Relaxed point defects in NaGeGaS4 (P21/c)

Each is one defect in a periodic cell, named by the atoms that it adds and removes. Nearby atoms may have rearranged, and its site needn't be the most stable one. Unless it was free, the lattice is the bulk crystal's, which may come from another functional.

Na in place of one Ga atom (Ga7Ge8Na9S32, charge -2), relaxed in r2SCAN+rVV10:
56
Lattice="-6.534 0 6.9505 -6.655 0 -7.181 0 -15.1794 0" pbc="T T T"
Ge -6.058 -13.959 -6.372
Na -5.697 -2.18 -4.702
S -5.14 -13.846 -4.366
Ga -4.411 -11.642 -4.26
Ge -7.131 -6.276 -4.293
S -5.121 -7.317 -4.249
S -6.499 -10.729 -4.061
S -6.811 -4.415 -3.187
Ga -8.789 -3.293 -3.083
Ge -6.225 -8.82 -3.002
S -8.233 -7.824 -3.039
Na -7.593 -13.414 -2.725
S -7.798 -1.173 -2.705
S -9.678 -11.512 -2.579
S -3.06 -11.426 -2.492
S -10.143 -3.943 -1.474
S -11.943 -8.833 -1.156
S -3.737 -4.166 -1.129
S -5.387 -8.872 -0.953
Na -12.276 -5.62 -1.015
Ga -11.031 -10.986 -0.871
Na -5.668 -5.891 -0.938
Ga -4.384 -10.977 -0.753
Ge -7.007 -1.324 -0.653
S -4.909 -0.488 -0.56
S -11.518 -0.308 -0.647
S -6.307 -12.17 -0.503
S -0.262 -3.158 0.158
Ga -9.02 -4.29 0.431
S -6.947 -3.226 0.397
Ga -2.363 -4.05 0.496
Ge -5.896 -14.035 0.608
S -7.917 -6.429 0.591
S -7.965 -14.921 0.662
S -1.398 -14.964 0.9
S -9.702 -11.047 0.922
Na -7.577 -9.285 0.89
Na -0.978 -9.194 0.914
S -1.398 -6.25 0.897
S -3.079 -10.98 1.055
S -10.482 -4.225 2.014
S -3.306 -3.043 2.26
S -5.087 -7.589 2.515
S -4.933 -13.92 2.586
Ge -7.022 -6.344 2.632
Na -5.792 -2.055 2.694
Ga -4.307 -11.694 2.779
S -6.415 -10.866 3.037
S -6.585 -4.594 3.75
Na -8.884 -3.253 3.837
S -8.152 -7.9 3.899
Ge -6.158 -8.883 3.979
Na -7.408 -13.262 4.269
S -7.753 -0.809 4.292
Ge -6.981 -1.136 6.274
S -6.345 -12.085 6.643

Na in place of one Ga atom (Ga7Ge8Na9S32, charge -1, atomic moments summing to 0.6 μB), relaxed in r2SCAN+rVV10:
56
Lattice="-6.534 0 6.9505 -6.655 0 -7.181 0 -15.1794 0" pbc="T T T"
Ge -5.984 -14.006 -6.335
Na -5.85 -2.012 -4.783
S -5.087 -13.856 -4.325
Ga -4.394 -11.639 -4.263
S -5.162 -7.33 -4.283
Ge -7.166 -6.294 -4.315
S -6.498 -10.731 -4.099
S -6.81 -4.398 -3.277
Ga -8.799 -3.305 -3.084
Ge -6.257 -8.838 -3.013
S -8.25 -7.801 -3.019
Na -7.546 -13.339 -2.824
S -7.852 -1.179 -2.677
S -9.659 -11.494 -2.596
S -3.069 -11.374 -2.489
S -10.117 -4.072 -1.486
S -11.917 -8.864 -1.125
Na -12.297 -5.742 -1.145
S -3.797 -4.239 -1.087
S -5.434 -8.885 -0.961
Na -5.818 -5.999 -1.027
Ga -11.011 -11.031 -0.876
Ga -4.418 -10.995 -0.757
Ge -6.959 -1.336 -0.672
S -11.436 -0.402 -0.553
S -4.892 -0.445 -0.648
S -6.341 -12.194 -0.491
S -0.253 -3.235 0.076
S -6.82 -3.304 0.283
Ga -8.943 -4.283 0.417
Ge -5.878 -14.047 0.62
Ga -2.313 -4.107 0.55
S -7.992 -6.431 0.686
S -7.894 -15.047 0.763
Na -0.964 -9.286 0.827
S -9.681 -11.105 0.912
Na -7.626 -9.296 0.883
S -1.444 -6.294 0.871
S -1.301 -15.062 1.004
S -3.085 -10.993 1.024
S -10.416 -3.95 1.996
S -3.292 -2.987 2.224
S -4.904 -13.914 2.585
S -5.084 -7.448 2.631
Ge -7.073 -6.313 2.718
Na -5.856 -2.073 2.683
Ga -4.288 -11.686 2.767
S -6.385 -10.807 3.003
S -6.788 -4.513 3.816
Na -8.995 -2.968 3.94
Ge -6.13 -8.861 4.012
S -8.14 -7.894 3.986
Na -7.408 -13.164 4.248
S -7.673 -0.708 4.346
Ge -6.91 -1.149 6.304
S -6.308 -12.161 6.649

Na in place of one Ge atom (Ga8Ge7Na9S32, charge -3), loosely relaxed in r2SCAN+rVV10:
56
Lattice="-6.534 0 6.9505 -6.655 0 -7.181 0 -15.1794 0" pbc="T T T"
S -6.587 -3.44 -6.572
Ge -6.272 -13.95 -6.499
Na -7.451 -9.478 -6.252
S -5.183 -13.949 -4.492
S -5.317 -7.567 -4.49
Ga -4.417 -11.82 -4.256
Ge -7.317 -6.521 -4.292
S -6.509 -10.913 -3.943
Na -7.94 -13.709 -3.448
S -6.797 -4.731 -3.152
Ge -6.256 -8.957 -3.007
Ga -8.698 -3.47 -3.029
S -8.306 -8.062 -2.949
S -7.627 -1.396 -2.901
S -9.772 -11.624 -2.605
S -3.091 -11.578 -2.452
S -10.011 -3.962 -1.274
S -11.774 -8.77 -1.1
S -5.242 -8.815 -1.053
S -3.322 -3.912 -1.119
Na -12.347 -5.638 -0.972
Ga -11.044 -11.049 -0.855
Na -5.444 -5.604 -0.854
S -11.695 -0.038 -0.9
Ge -6.958 -1.24 -0.818
Ga -4.417 -11.011 -0.744
S -6.454 -11.999 -0.554
Na -0.998 -1.356 -0.577
S -4.956 -0.222 -0.618
S -8.167 -14.861 0.272
S -6.707 -3.102 0.351
Ge -6.162 -13.889 0.534
Ga -8.721 -4.197 0.524
Na -7.468 -9.442 0.705
S -7.739 -6.354 0.704
Ga -1.978 -4.139 0.694
S -1.689 -14.476 1.041
S -9.746 -11.014 0.97
S -1.679 -6.532 0.955
S -3.229 -10.897 1.128
Na -11.292 -1.608 1.471
S -10.063 -4.008 2.295
S -3.378 -3.519 2.379
S -5.416 -13.811 2.616
Ga -4.484 -11.679 2.809
S -4.95 -7.286 2.772
Ge -6.942 -6.229 2.771
Na -5.634 -1.763 2.766
S -6.498 -10.63 3.095
S -6.645 -4.338 3.812
S -8.154 -1.124 3.768
Ga -8.729 -3.238 3.964
Ge -6.053 -8.734 4.095
S -8.037 -7.664 4.132
Na -7.753 -13.718 4.774
S -6.426 -11.911 6.651

Na in place of one Ge atom (Ga8Ge7Na9S32, charge -2, atomic moments summing to 0.6 μB), loosely relaxed in r2SCAN+rVV10:
56
Lattice="-6.534 0 6.9505 -6.655 0 -7.181 0 -15.1794 0" pbc="T T T"
S -6.696 -2.849 -6.471
Ge -6.529 -14.154 -6.302
S -5.196 -14.03 -4.467
S -5.118 -7.519 -4.48
Ge -7.105 -6.446 -4.383
Ga -4.411 -11.888 -4.311
S -6.468 -10.9 -4.053
S -8.22 -8.008 -3.187
S -6.68 -4.649 -3.218
Na -7.774 -13.648 -3.122
Ge -6.18 -8.942 -3.112
Ga -8.65 -3.497 -3.061
S -7.66 -1.408 -2.921
S -9.771 -11.743 -2.654
S -3.109 -11.63 -2.501
S -9.881 -4.001 -1.256
S -5.288 -8.846 -1.096
S -3.348 -3.786 -1.091
S -11.779 -8.999 -1.038
Ga -11.059 -11.256 -0.888
Na -5.407 -5.601 -0.874
Ge -6.97 -1.305 -0.859
Ga -4.444 -11.025 -0.817
Na -12.299 -5.119 -0.822
S -5.005 -0.19 -0.76
S -12.208 -0.536 -0.672
S -6.49 -12.015 -0.629
Na -2.112 -1.121 -0.461
S -8.199 -14.893 0.19
S -6.646 -3.083 0.411
Ge -6.197 -13.902 0.452
Ga -8.627 -4.236 0.565
Na -7.553 -9.471 0.667
Ga -1.969 -3.971 0.698
Na -0.819 -9.703 0.792
S -7.632 -6.364 0.776
S -1.317 -6.267 0.784
S -9.692 -11.264 0.888
S -3.253 -10.917 1.051
S -1.919 -14.401 1.467
Na -10.537 -1.265 1.762
S -10.058 -3.997 2.255
S -3.409 -3.596 2.406
S -5.412 -13.86 2.515
Ga -4.452 -11.725 2.747
S -4.88 -7.263 2.94
Ge -6.887 -6.253 2.869
Na -5.723 -1.751 2.878
S -6.458 -10.65 3.035
S -8.335 -1.076 3.741
S -6.682 -4.31 3.872
Ga -8.761 -3.239 3.951
Ge -6.012 -8.8 4.143
S -7.999 -7.725 4.161
Na -7.587 -13.602 4.365
S -6.415 -12.251 6.575

Ga in place of one S atom (Ga9Ge8Na8S31, charge +1), loosely relaxed in r2SCAN+rVV10:
56
Lattice="-6.534 0 6.9505 -6.655 0 -7.181 0 -15.1794 0" pbc="T T T"
S -6.57 -3.174 -6.809
Ge -6.235 -13.904 -6.514
S -5.365 -13.867 -4.494
Ga -4.598 -11.65 -4.355
Na -5.609 -1.795 -4.382
Ge -7.094 -6.358 -4.224
S -6.704 -10.775 -4.1
S -5.131 -7.456 -4.129
S -6.662 -4.425 -3.229
S -8.316 -7.784 -2.987
Ga -8.684 -3.405 -2.995
Na -7.794 -13.382 -2.907
Ge -6.388 -8.943 -2.946
S -9.87 -11.489 -2.686
S -3.262 -11.413 -2.592
S -8.077 -1.216 -2.596
Na -4.906 -6.321 -1.41
S -10.064 -4.036 -1.38
S -12.098 -8.806 -1.224
Na -12.132 -5.856 -1.198
S -3.223 -4.09 -1.232
Ga -11.197 -10.99 -0.975
S -5.594 -9.082 -0.888
Ga -4.586 -11.231 -0.794
S -11.576 -0.228 -0.774
S -6.523 -12.429 -0.61
Ge -7.631 -1.55 -0.371
S -5.41 -0.869 -0.235
S -7.483 -5.845 0.406
Ga -8.662 -3.796 0.357
Ga -1.916 -4.179 0.589
S -1.535 -15.033 0.72
Ge -6.336 -14.192 0.695
Na -1.151 -9.489 0.744
Ga -5.259 -3.446 0.667
S -8.431 -14.95 0.805
S -9.903 -11.07 0.83
Na -7.905 -9.206 0.785
S -1.227 -6.359 0.884
S -3.219 -11.31 0.951
S -9.897 -3.556 2.222
S -3.224 -3.441 2.263
Ge -6.813 -6.146 2.497
S -4.894 -7.315 2.621
S -5.388 -13.871 2.668
Ga -4.528 -11.686 2.708
S -6.559 -10.647 2.863
S -8.11 -7.598 3.642
S -6.453 -4.282 3.63
Na -4.591 -1.196 3.66
Ge -6.154 -8.736 3.862
Ga -8.513 -3.346 3.952
Na -7.801 -13.322 4.18
S -7.723 -1.194 4.291
Ge -6.925 -1.261 6.346
S -6.544 -12.072 6.476

Ga in place of one S atom (Ga9Ge8Na8S31, charge -1), loosely relaxed in r2SCAN+rVV10:
56
Lattice="-6.534 0 6.9505 -6.655 0 -7.181 0 -15.1794 0" pbc="T T T"
S -6.589 -3.175 -6.862
Ge -6.198 -13.951 -6.469
S -5.494 -13.933 -4.389
S -4.997 -7.369 -4.383
Ge -6.991 -6.33 -4.424
Na -5.725 -1.896 -4.34
Ga -4.515 -11.782 -4.198
S -6.518 -10.717 -3.987
S -6.665 -4.433 -3.375
Ga -8.762 -3.457 -3.154
S -8.103 -7.778 -3.105
Ge -6.089 -8.794 -3.002
S -8.085 -1.296 -2.941
Na -7.557 -13.286 -2.561
S -9.751 -11.51 -2.563
S -3.244 -11.736 -2.38
S -9.928 -4.237 -1.393
S -3.278 -3.933 -1.354
Na -12.128 -5.852 -1.26
S -11.89 -8.874 -0.959
S -5.175 -8.761 -1.011
Na -5.52 -5.682 -1.033
Ga -11.03 -11.066 -0.799
S -5.748 -15.14 -0.652
Ga -4.542 -11.072 -0.668
Ge -7.642 -1.253 -0.669
S -11.422 -0.181 -0.729
S -6.63 -11.805 -0.35
S -6.603 -3.206 0.01
Ga -8.553 -4.24 0.376
S -1.492 -15.041 0.471
Ga -2.009 -4.142 0.479
S -1.198 -6.341 0.72
Na -7.551 -9.455 0.763
S -7.896 -6.454 0.775
Ge -6.834 -13.766 0.893
S -9.743 -11.287 1.012
Na -1.045 -9.383 0.956
S -3.204 -11.061 1.115
Ga -9.258 -0.46 1.405
Na -5.02 -1.467 1.798
S -9.769 -3.271 2.049
S -3.376 -3.71 2.188
S -5.239 -13.884 2.638
Ga -4.452 -11.771 2.84
Ge -6.963 -6.383 2.774
S -4.974 -7.435 2.851
S -6.506 -10.738 3.147
S -6.511 -4.426 3.638
Ga -8.486 -3.34 3.897
S -7.488 -1.228 4.119
Ge -6.104 -8.863 4.188
S -8.061 -7.74 4.201
Na -7.505 -13.367 4.33
Ge -6.748 -1.271 6.21
S -6.427 -12.053 6.622

Ga in place of one Na atom (Ga9Ge8Na7S32, charge +2), loosely relaxed in r2SCAN+rVV10:
56
Lattice="-6.534 0 6.9505 -6.655 0 -7.181 0 -15.1794 0" pbc="T T T"
S -6.617 -3.188 -6.652
Ge -6.076 -13.884 -6.289
Ge -7.044 -6.577 -4.568
S -5.102 -7.627 -4.476
Ga -5.725 -2.953 -4.49
S -5.167 -13.838 -4.299
Ga -4.508 -11.609 -4.255
S -6.636 -10.788 -3.99
S -6.607 -4.731 -3.284
S -8.277 -7.784 -3.174
S -7.134 -1.54 -3.174
Ge -6.287 -8.88 -2.991
Ga -8.585 -3.457 -3.036
Na -7.668 -13.323 -2.837
S -9.895 -11.695 -2.632
S -3.166 -11.211 -2.515
Na -11.727 -5.908 -1.602
S -9.993 -3.589 -1.316
S -11.981 -8.859 -1.178
S -3.512 -3.908 -1.062
Ga -11.155 -11.069 -0.911
S -5.504 -8.768 -0.936
Ge -6.574 -1.373 -0.916
Ga -4.499 -10.937 -0.757
S -4.682 -0.261 -0.657
S -11.491 -0.17 -0.664
S -6.477 -12.061 -0.626
Na -5.626 -5.899 -0.524
S -8.005 -15.072 -0.075
Ge -6.068 -13.95 0.397
S -6.609 -3.186 0.361
Ga -8.789 -3.866 0.544
S -1.178 -6.345 0.583
Na -7.715 -9.52 0.682
Ga -2.108 -4.233 0.658
Na -1.007 -9.61 0.811
S -9.829 -11.166 0.871
S -8.437 -6.097 0.924
S -1.408 -14.999 0.977
S -3.238 -11.193 1.043
S -9.99 -2.73 2.276
S -3.32 -3.678 2.44
S -5.486 -13.92 2.521
Na -5.386 -1.704 2.647
S -5.33 -7.238 2.727
Ga -4.546 -11.74 2.759
Ge -7.373 -6.288 2.866
S -6.593 -10.731 2.965
S -6.887 -4.333 3.782
Ge -6.31 -8.839 4.031
S -8.35 -7.852 4.112
Ga -8.778 -3.167 4.24
Na -7.748 -13.19 4.283
S -7.701 -1.147 4.511
Ge -6.821 -1.12 6.536
S -6.499 -12.108 6.649

Ga in place of one Na atom (Ga9Ge8Na7S32, charge +1, atomic moments summing to 0.7 μB), loosely relaxed in r2SCAN+rVV10:
56
Lattice="-6.534 0 6.9505 -6.655 0 -7.181 0 -15.1794 0" pbc="T T T"
S -6.641 -3.269 -6.865
Ge -6.078 -13.978 -6.304
Ga -5.766 -2.546 -4.651
Ge -7.053 -6.428 -4.506
S -5.105 -7.507 -4.414
S -5.228 -13.858 -4.287
Ga -4.536 -11.641 -4.214
S -6.635 -10.746 -3.959
S -6.621 -4.507 -3.39
S -8.227 -7.684 -3.071
Ga -8.667 -3.422 -3.067
Ge -6.27 -8.823 -2.978
S -7.591 -1.34 -2.934
Na -7.702 -13.367 -2.742
S -9.841 -11.586 -2.581
S -3.19 -11.323 -2.462
Na -11.865 -5.962 -1.484
S -9.992 -3.881 -1.34
S -3.48 -3.918 -1.213
S -12.008 -8.9 -1.088
S -5.459 -8.768 -0.926
Na -5.643 -5.807 -0.876
Ga -11.146 -11.091 -0.845
Ge -6.815 -1.293 -0.824
Ga -4.524 -10.944 -0.722
S -11.461 -0.24 -0.671
S -4.85 -0.236 -0.689
S -6.513 -12.05 -0.517
S -6.604 -3.224 0.227
S -8.047 -15.032 0.371
Ge -6.073 -13.937 0.524
Ga -2.121 -4.195 0.544
Ga -8.726 -4.026 0.493
Na -7.693 -9.476 0.74
S -1.254 -6.352 0.656
S -8.203 -6.257 0.817
S -1.388 -15.114 0.893
S -9.826 -11.154 0.945
Na -1.014 -9.546 0.851
S -3.23 -11.122 1.073
S -9.845 -2.903 2.149
S -3.321 -3.587 2.325
Na -5.45 -1.752 2.497
S -5.319 -13.904 2.597
Ga -4.496 -11.708 2.809
S -5.216 -7.328 2.81
Ge -7.237 -6.324 2.808
S -6.571 -10.763 3.032
S -6.762 -4.387 3.744
Ge -6.281 -8.865 4.091
S -8.286 -7.83 4.098
Ga -8.697 -3.231 4.089
Na -7.698 -13.251 4.297
S -7.677 -1.155 4.379
Ge -6.801 -1.209 6.4
S -6.481 -12.162 6.672

Ge in place of one S atom (Ga8Ge9Na8S31, charge -2), loosely relaxed in r2SCAN+rVV10:
56
Lattice="-6.534 0 6.9505 -6.655 0 -7.181 0 -15.1794 0" pbc="T T T"
Ge -6.273 -13.932 -6.562
S -6.604 -3.064 -6.601
S -5.469 -13.9 -4.514
Ge -6.796 -5.94 -4.523
S -4.848 -7.411 -4.373
Ga -4.604 -11.717 -4.311
S -6.596 -10.666 -4.047
Na -5.79 -1.995 -4.021
S -8.079 -7.599 -3.291
Ge -6.163 -8.686 -3.131
S -8.286 -1.143 -2.843
Na -7.612 -13.367 -2.664
S -9.857 -11.662 -2.653
Ga -8.608 -3.499 -2.7
S -3.292 -11.67 -2.501
S -6.502 -4.058 -2.007
Na -4.391 -6.078 -1.873
Na -11.893 -6.04 -1.364
S -10.203 -3.936 -1.175
S -5.376 -15.028 -1.144
S -11.999 -8.934 -1.082
S -5.339 -8.731 -1.042
S -3.296 -3.68 -0.967
Ga -11.139 -11.094 -0.903
S -11.592 -0.162 -0.874
Ga -4.543 -10.91 -0.812
Ge -7.301 -1.128 -0.802
S -6.62 -11.785 -0.455
Ge -6.536 -3.221 0.192
Ge -6.29 -13.78 0.446
S -0.985 -6.395 0.445
S -1.611 -14.977 0.473
S -8.307 -14.716 0.529
Ga -8.801 -4.033 0.603
Na -7.707 -9.335 0.747
S -8.131 -6.42 0.726
Ga -1.875 -4.303 0.651
S -9.827 -11.205 0.896
S -3.232 -11.071 1
Na -1.381 -9.023 1.253
S -5.255 -13.937 2.396
S -10.117 -3.637 2.439
S -3.035 -4.178 2.601
Ga -4.499 -11.76 2.71
S -5.187 -7.524 2.743
Ge -7.208 -6.488 2.674
Na -5.096 -2.37 2.784
S -6.576 -10.854 3.036
S -6.74 -4.631 3.782
S -8.279 -7.989 3.999
Ge -6.259 -8.954 4.099
Ga -8.656 -3.412 4.094
Na -7.586 -13.443 4.234
S -7.52 -1.358 4.168
Ge -6.879 -1.296 6.302
S -6.537 -12.045 6.53

Ge in place of one S atom (Ga8Ge9Na8S31, charge -1, atomic moments summing to 0.6 μB), relaxed in r2SCAN+rVV10:
56
Lattice="-6.534 0 6.9505 -6.655 0 -7.181 0 -15.1794 0" pbc="T T T"
S -6.624 -3.121 -6.609
Ge -6.279 -13.926 -6.497
S -5.464 -13.891 -4.45
Ge -6.887 -5.993 -4.515
S -4.91 -7.393 -4.356
Ga -4.592 -11.694 -4.291
Na -5.737 -1.8 -4.153
S -6.598 -10.668 -4.046
S -8.134 -7.638 -3.273
Ge -6.204 -8.697 -3.107
S -8.292 -1.093 -2.932
Ga -8.581 -3.444 -2.833
Na -7.694 -13.299 -2.725
S -9.891 -11.628 -2.635
S -3.257 -11.593 -2.506
S -6.463 -4.075 -2.22
Na -4.22 -6.276 -1.81
Na -11.944 -5.955 -1.29
S -10.095 -3.895 -1.2
S -12.026 -8.914 -1.055
S -5.389 -8.767 -1.015
S -3.331 -3.769 -1.016
S -5.295 -0.041 -1.013
Ga -11.167 -11.086 -0.878
Ge -7.339 -1.143 -0.888
Ga -4.54 -10.942 -0.801
S -11.603 -0.182 -0.794
S -6.589 -11.901 -0.491
Ge -6.545 -3.319 -0.046
S -1.095 -6.438 0.444
S -8.308 -14.785 0.49
Ge -6.27 -13.869 0.463
S -1.607 -14.997 0.575
Ga -1.92 -4.328 0.638
Ga -8.842 -4.224 0.624
Na -7.692 -9.445 0.729
S -8.047 -6.416 0.722
S -9.83 -11.233 0.897
S -3.251 -11.088 1.019
Na -1.313 -9.108 1.179
S -10.029 -3.53 2.384
S -5.296 -13.945 2.451
S -3.127 -4.053 2.541
Ga -4.521 -11.752 2.729
Ge -7.131 -6.445 2.711
S -5.136 -7.487 2.775
Na -5.037 -2.03 2.929
S -6.588 -10.821 3.039
S -6.679 -4.548 3.757
S -8.262 -7.93 3.977
Ge -6.242 -8.929 4.108
Ga -8.62 -3.393 4.111
S -7.575 -1.317 4.25
Na -7.616 -13.392 4.274
Ge -6.899 -1.297 6.371
S -6.557 -12.051 6.576

Ge in place of one Na atom (Ga8Ge9Na7S32, charge +1), relaxed in r2SCAN+rVV10:
56
Lattice="-6.534 0 6.9505 -6.655 0 -7.181 0 -15.1794 0" pbc="T T T"
S -6.628 -3.288 -6.905
Ge -6.155 -13.994 -6.345
Ge -5.639 -2.367 -4.784
Ge -6.914 -6.285 -4.407
S -5.348 -13.812 -4.314
Ga -4.576 -11.617 -4.244
S -4.938 -7.301 -4.243
S -6.609 -10.566 -3.99
S -6.619 -4.253 -3.442
Ga -8.747 -3.339 -3.072
Ge -6.131 -8.713 -2.916
S -8.032 -7.47 -2.88
Na -7.734 -13.297 -2.766
S -7.922 -1.199 -2.827
S -9.841 -11.542 -2.601
S -3.217 -11.386 -2.488
Na -11.956 -6.005 -1.418
S -9.99 -4.039 -1.361
S -3.422 -3.979 -1.169
S -12.016 -8.93 -1.037
Na -5.562 -5.806 -1.01
S -5.337 -8.793 -0.863
Ga -11.144 -11.116 -0.848
Ge -7.036 -1.222 -0.795
Ga -4.518 -11.007 -0.723
S -11.517 -0.294 -0.666
S -5.038 -0.204 -0.711
S -6.557 -12.022 -0.501
S -6.668 -3.163 0.198
Ga -8.677 -4.178 0.422
S -8.167 -14.983 0.528
Ge -6.179 -13.911 0.566
Ga -2.091 -4.237 0.599
Na -7.705 -9.459 0.718
S -7.906 -6.356 0.721
S -1.455 -15.153 0.826
Na -1.105 -9.511 0.804
S -1.157 -6.366 0.768
S -9.821 -11.198 0.935
S -3.204 -11.246 1.053
S -9.985 -3.638 2.218
S -3.366 -3.606 2.311
Na -5.469 -1.733 2.415
S -5.353 -13.904 2.613
Ga -4.503 -11.721 2.8
Ge -7.069 -6.338 2.769
S -5.057 -7.345 2.886
S -6.556 -10.727 3.017
S -6.671 -4.382 3.705
Ge -6.214 -8.859 4.111
S -8.189 -7.764 4.095
Ga -8.67 -3.367 4.072
Na -7.717 -13.266 4.239
S -7.757 -1.223 4.306
Ge -6.869 -1.245 6.331
S -6.497 -12.184 6.61

Ge in place of one Ga atom (Ga7Ge9Na8S32, charge -1), loosely relaxed in r2SCAN+rVV10:
56
Lattice="-6.534 0 6.9505 -6.655 0 -7.181 0 -15.1794 0" pbc="T T T"
Ge -6.092 -13.979 -6.396
Na -5.789 -1.93 -4.805
S -5.231 -13.816 -4.368
Ga -4.409 -11.634 -4.298
Ge -6.907 -6.256 -4.223
S -6.438 -10.597 -4.056
S -4.902 -7.255 -4.124
S -6.756 -4.284 -3.26
Ga -8.861 -3.425 -3.089
Ge -6.049 -8.756 -2.907
Na -7.59 -13.37 -2.811
S -8.008 -7.651 -2.82
S -8.032 -1.216 -2.786
S -9.653 -11.553 -2.656
Ge -2.777 -3.386 -2.656
S -3.042 -11.401 -2.551
S -10.13 -4.038 -1.356
S -3.443 -5.185 -1.22
S -11.771 -8.877 -1.119
Ga -10.969 -11.075 -0.914
S -5.252 -8.867 -0.857
Na -6.015 -5.75 -0.896
Ga -4.328 -11.007 -0.772
Ge -7.111 -1.277 -0.777
S -5.022 -0.419 -0.772
S -6.319 -12.115 -0.578
S -11.533 -0.442 -0.501
S -0.41 -3.187 0.145
S -6.886 -3.194 0.287
Ge -5.969 -13.999 0.503
Ga -2.341 -4.399 0.529
Ga -8.935 -4.225 0.532
S -8.034 -14.904 0.569
Na -7.612 -9.358 0.713
S -1.452 -14.956 0.847
Na -0.884 -9.302 0.789
S -8.093 -6.433 0.814
S -9.646 -11.199 0.877
S -2.97 -11.103 0.988
S -1.135 -6.388 0.957
S -10.345 -3.884 2.201
S -3.511 -3.627 2.283
S -5.02 -13.879 2.486
Na -5.73 -1.958 2.599
Ga -4.272 -11.677 2.698
Ge -7.178 -6.27 2.827
S -6.309 -10.647 2.918
S -5.069 -7.127 2.863
S -7.09 -4.289 3.728
Na -7.389 -13.152 4.141
Ge -6.034 -8.768 4.054
S -8.076 -7.848 4.177
S -7.595 -0.704 4.218
Na -5.735 -5.592 5.882
Ge -7.021 -1.129 6.233
S -6.308 -12.131 6.555

Ge in place of one Ga atom (Ga15Ge17Na16S64, charge +1), relaxed in r2SCAN+rVV10:
112
Lattice="0.121 0 14.1314 -13.1284 0 6.8353 0 -15.1794 0" pbc="T T T"
S -1.219 -6.324 0.822
Na -1.04 -9.39 0.86
S -3.316 -3.55 2.345
Ga -4.468 -11.729 2.798
S -4.972 -7.403 2.78
Ge -0.352 -6.326 2.851
S -6.572 -4.434 3.782
Ge -6.123 -8.847 4.078
Ga -2.006 -3.441 4.142
S -1.497 -7.73 4.191
S -7.772 -1.257 4.248
Na -7.636 -13.354 4.284
Na -1.003 -13.367 4.411
S -1.209 -1.245 4.361
S -3.165 -11.65 4.598
S -9.891 -4.002 5.789
S -3.278 -4.032 5.877
Na -5.384 -5.813 6.033
S -5.264 -8.85 6.11
Ga -11.041 -11.038 6.206
S -11.543 -0.165 6.186
Ga -4.436 -11.044 6.324
Ge -6.919 -1.239 6.282
Ge -0.326 -1.241 6.385
S -4.938 -0.176 6.351
S -6.493 -12.016 6.563
S -13.118 -3.146 7.186
S -6.502 -3.143 7.316
Ge -12.689 -13.913 7.502
Ga -8.524 -4.14 7.534
S -8.079 -14.991 7.584
Ge -6.112 -13.903 7.619
S -1.465 -15.001 7.713
Ga -1.966 -4.136 7.674
Na -7.602 -9.435 7.761
S -7.781 -6.34 7.767
S -1.158 -6.325 7.887
S -9.734 -11.144 8.006
Na -0.985 -9.376 7.951
S -3.121 -11.141 8.119
S -9.794 -3.504 9.329
S -3.248 -3.56 9.412
S -11.825 -13.9 9.533
Na -12.076 -1.755 9.468
Na -5.208 -1.637 9.452
S -5.271 -13.877 9.661
Ga -11.019 -11.7 9.741
S -11.506 -7.401 9.725
Ge -6.952 -6.385 9.807
Ga -4.396 -11.696 9.857
S -4.935 -7.356 9.9
Ge -0.288 -6.327 9.918
S -13.065 -10.719 9.996
S -6.44 -10.696 10.08
S -13.083 -4.411 10.701
S -6.527 -4.446 10.833
Ge -12.659 -8.827 11.042
S -8.072 -7.786 11.148
Ge -8.498 -3.419 11.096
Ge -6.074 -8.834 11.18
S -1.437 -7.749 11.238
Ga -1.934 -3.44 11.211
Na -7.54 -13.202 11.331
S -7.676 -1.308 11.279
S -1.138 -1.243 11.428
Na -0.942 -13.358 11.466
S -9.712 -11.57 11.537
S -3.103 -11.623 11.665
S -9.769 -3.969 12.804
S -3.215 -4.029 12.941
Na -12.036 -5.788 12.97
S -11.802 -8.828 13.076
Na -5.249 -5.881 13.148
S -5.22 -8.856 13.209
S -11.485 -0.158 13.233
Ga -10.984 -11.023 13.283
S -4.877 -0.131 13.323
Ga -4.371 -11.047 13.404
Ge -6.816 -1.243 13.357
S -13.025 -12.015 13.532
Ge -0.269 -1.239 13.458
S -6.431 -12.003 13.658
S -13.047 -3.145 14.249
S -6.412 -3.149 14.362
S -8.012 -15.003 14.614
Ge -12.623 -13.913 14.565
Ge -6.039 -13.909 14.672
Ga -8.451 -4.12 14.666
Ga -1.912 -4.132 14.747
S -1.409 -15.002 14.79
S -7.67 -6.305 14.827
Na -7.543 -9.399 14.937
S -9.666 -11.147 15.072
S -3.069 -11.138 15.201
S -9.782 -3.52 16.345
Na -11.963 -1.77 16.547
S -11.755 -13.913 16.594
S -5.187 -13.921 16.703
Na -5.301 -1.787 16.709
Ga -10.944 -11.716 16.808
S -11.445 -7.405 16.781
Ge -6.828 -6.337 16.876
S -12.99 -10.731 17.06
S -6.392 -10.748 17.182
S -13.017 -4.421 17.779
Ge -12.593 -8.834 18.099
S -7.986 -7.781 18.158
Ga -8.489 -3.437 18.169
S -9.637 -11.611 18.606
S -11.729 -8.843 20.129
Na -11.925 -5.797 20.055
S -12.966 -12.02 20.59
